Relaxed crystal structures

DyRu2Ge2 (I4/mmm), relaxed in r2SCAN:
{"group": "I4/mmm", "cell": {"a": 4.239, "c": 9.768}, "sites": [["Dy", "2a", 0, 0, 0], ["Ru", "4d", 0, 0.5, 0.25], ["Ge", "4e", 0, 0, 0.3693]]}

AcTc2Ge2 (I4/mmm), relaxed in r2SCAN:
{"group": "I4/mmm", "cell": {"a": 4.292, "c": 11.087}, "sites": [["Ac", "2a", 0, 0, 0], ["Tc", "4d", 0, 0.5, 0.25], ["Ge", "4e", 0, 0, 0.3676]]}

AcRu2Ge2 (Pnma), relaxed in r2SCAN:
{"group": "Pnma", "cell": {"a": 9.104, "b": 4.271, "c": 10.628}, "sites": [["Ac", "4c", 0.2365, 0.25, 0.3417], ["Ru", "4c", 0.028, 0.25, 0.6088], ["Ru", "4c", 0.0837, 0.25, 0.0463], ["Ge", "4c", 0.4712, 0.25, 0.6637], ["Ge", "4c", 0.3517, 0.25, 0.065]]}
